Relaxed structures: Fm-3m LiI(100) on R-3m KDyS2(10-14)

2 cells of LiI(100) on 1 of KDyS2(10-14), with [011] along [1-210]; the film is strained by +2.2% and −4.8% in the plane and +1.0% along its normal. The learned potential PET-MAD placed the film on the substrate, for up to three pairs of terminations. DFT then relaxed up to 6 Å on each side of the interface, with the rest of the substrate held and the rest of the film rigid, and the same atoms of each slab alone.

The interface (7 Dy, 14 I, 7 K, 14 Li and 14 S atoms), relaxed in r2SCAN+rVV10:
56
Lattice="4.0184 0 0 0 8.6279 0 0 0 53.76" pbc="T T F"
K 0.005 5.969 7.398
S 2.012 8.453 7.393
S 2.011 3.482 7.745
Dy 0 1.564 7.777
S 0.001 1.685 10.422
Dy 2.009 3.602 10.494
K 2.011 7.853 10.495
S 0 5.452 10.673
S 2.009 3.582 13.271
K 0 1.142 13.452
Dy 0 5.456 13.452
S 2.009 7.329 13.633
S 0 5.454 16.205
K 2.009 3.013 16.386
Dy 2.009 7.327 16.386
S 0 0.573 16.567
S 2.009 7.325 19.139
Dy 0 0.571 19.32
K 0 4.885 19.32
S 2.009 2.444 19.5
S 4.016 0.566 22.066
Dy 2.006 2.43 22.267
K 2.007 6.762 22.259
S 4.016 4.314 22.405
S 2.004 2.467 25.019
K 4.012 0.026 25.148
Dy 4.013 4.354 25.101
S 2.004 6.171 25.363
Li 2.003 6.375 27.782
I 4.011 4.134 28.276
Li 2.002 1.994 28.391
I 4.011 8.491 28.444
I 2.004 2.045 31.358
I 2.004 6.305 31.379
Li 4.013 8.44 31.401
Li 4.013 4.214 31.483
Li 2.005 2.014 34.392
I 4.015 4.171 34.392
Li 2.005 6.328 34.392
I 4.015 8.485 34.392
I 2.005 2.014 37.407
Li 4.015 4.171 37.407
I 2.005 6.328 37.407
Li 4.015 8.485 37.407
Li 2.005 2.014 40.423
I 4.015 4.171 40.423
Li 2.005 6.328 40.423
I 4.015 8.485 40.423
I 2.01 2.012 43.359
I 2.01 6.326 43.359
Li 0.008 4.177 43.501
Li 0.008 8.491 43.501
Li 2.011 2.014 46.162
Li 2.011 6.328 46.162
I 0.001 4.166 46.445
I 0.001 8.48 46.445

The strained slab of Fm-3m LiI(100) alone (14 I and 14 Li atoms), relaxed in r2SCAN+rVV10:
28
Lattice="4.0184 0 0 0 8.6279 0 0 0 32" pbc="T T F"
I 4.018 4.173 6.964
I 4.018 8.481 6.957
Li 2.009 2.018 7.249
Li 2.007 6.324 7.259
Li 4.014 4.176 9.908
Li 4.015 8.493 9.88
I 2.006 2.016 10.05
I 2.006 6.332 10.05
Li 2.003 2.018 12.99
I 4.012 4.176 12.99
Li 2.003 6.332 12.99
I 4.012 8.489 12.99
I 2.003 2.018 16.006
Li 4.012 4.176 16.006
I 2.003 6.332 16.006
Li 4.012 8.489 16.006
Li 2.003 2.018 19.021
I 4.012 4.176 19.021
Li 2.003 6.332 19.021
I 4.012 8.489 19.021
I 2.008 2.016 21.958
I 2.008 6.33 21.958
Li 0.006 4.181 22.099
Li 0.006 8.495 22.099
Li 2.008 2.018 24.76
Li 2.008 6.332 24.76
I 4.017 4.17 25.043
I 4.017 8.484 25.043
